Relaxed surfaces of FeNi2 (Immm)

Miller indices refer to the conventional cell with roughly a = 2.5 Å, b = 3.5 Å, c = 7.6 Å. A slab's termination, or an adsorbate's site, needn't be the most stable one. Unless it was free, the lattice is the bulk crystal's, which may come from another functional.

A (013) slab (5 Fe and 10 Ni atoms, net moment 21.9 μB), relaxed in r2SCAN:
15
Lattice="2.5244 0 0 1.2622 6.3895 0 0 0 22.2883" pbc="T T F"
Ni 1.262 0.577 7.08
Fe 2.524 2.724 7.137
Ni 1.262 4.867 7.078
Ni 2.524 1.241 9.085
Ni 1.262 3.376 9.116
Fe 2.524 5.499 9.104
Fe 1.262 1.874 11.144
Ni 1.262 6.131 11.138
Ni 2.524 4.006 11.15
Ni 1.262 0.372 13.172
Ni 2.524 2.506 13.204
Fe 1.262 4.638 13.184
Fe 2.524 1.024 15.151
Ni 1.262 3.171 15.209
Ni 2.524 5.27 15.21

A (013) slab with O added as an adsorbate (15 Fe, 30 Ni and 1 O atoms, net moment 65.8 μB), relaxed in r2SCAN with the first 27 atoms held:
46
Lattice="3.7867 6.3895 0 -3.7867 6.3895 0 0 0 22.2883" pbc="T T F"
Ni -1.262 4.867 5.828
Ni 1.262 4.867 5.828
Ni -2.524 6.966 5.83
Ni 0 6.966 5.83
Ni 2.524 6.966 5.83
Ni 0 11.256 5.828
Fe 0 2.724 5.887
Fe -1.262 9.113 5.887
Fe 1.262 9.113 5.887
Ni 0 1.241 7.835
Ni -1.262 7.631 7.835
Ni 1.262 7.631 7.835
Ni -1.262 3.376 7.866
Ni 1.262 3.376 7.866
Fe -2.524 5.499 7.854
Fe 0 5.499 7.854
Fe 2.524 5.499 7.854
Ni 0 9.765 7.866
Ni 0 4.006 9.9
Ni -1.262 6.131 9.888
Ni 1.262 6.131 9.888
Fe -2.524 8.263 9.894
Fe 0 8.263 9.894
Fe 2.524 8.263 9.894
Ni -1.262 10.396 9.9
Ni 1.262 10.396 9.9
Ni 0 12.52 9.888
Fe -1.262 4.625 11.937
Fe 1.259 4.633 11.919
Ni -2.523 6.758 11.923
Ni -0.001 6.758 11.923
Ni 2.524 6.769 11.932
Ni -1.262 8.881 11.946
Fe 0.003 11.022 11.919
Ni -0.013 2.502 11.957
Ni 1.275 8.891 11.957
Ni 1.301 3.177 13.925
Ni 2.524 5.231 13.91
Ni -2.531 5.274 13.943
Ni 0.006 5.274 13.943
Fe -1.262 7.4 13.887
Ni -0.039 9.567 13.925
Fe 0.03 0.996 13.962
Fe 1.232 7.386 13.962
Ni -1.262 3.263 14.065
O 2.524 8.072 15.105

A (013) slab with O added as an adsorbate (15 Fe, 30 Ni and 1 O atoms, net moment 65.8 μB), relaxed in r2SCAN with the first 27 atoms held:
46
Lattice="3.7867 6.3895 0 -3.7867 6.3895 0 0 0 22.2883" pbc="T T F"
Ni -1.262 4.867 5.828
Ni 1.262 4.867 5.828
Ni -2.524 6.966 5.83
Ni 0 6.966 5.83
Ni 2.524 6.966 5.83
Ni 0 11.256 5.828
Fe 0 2.724 5.887
Fe -1.262 9.113 5.887
Fe 1.262 9.113 5.887
Ni 0 1.241 7.835
Ni -1.262 7.631 7.835
Ni 1.262 7.631 7.835
Ni -1.262 3.376 7.866
Ni 1.262 3.376 7.866
Fe -2.524 5.499 7.854
Fe 0 5.499 7.854
Fe 2.524 5.499 7.854
Ni 0 9.765 7.866
Ni 0 4.006 9.9
Ni -1.262 6.131 9.888
Ni 1.262 6.131 9.888
Fe -2.524 8.263 9.894
Fe 0 8.263 9.894
Fe 2.524 8.263 9.894
Ni -1.262 10.396 9.9
Ni 1.262 10.396 9.9
Ni 0 12.52 9.888
Ni 0 2.498 11.931
Fe -1.254 4.639 11.942
Fe 1.254 4.639 11.942
Ni -2.52 6.765 11.925
Ni 0 6.762 11.948
Ni 2.521 6.765 11.925
Ni -1.261 8.89 11.938
Ni 1.261 8.89 11.938
Fe 0 11.029 11.922
Fe 0 1.034 13.88
Ni -1.247 3.176 13.928
Ni 1.247 3.176 13.929
Ni -2.548 5.272 13.938
Ni 2.549 5.272 13.938
Ni 0.001 9.595 13.907
Fe -1.281 7.433 13.976
Fe 1.282 7.433 13.975
Ni 0 5.215 14.057
O 0.001 6.769 15.149
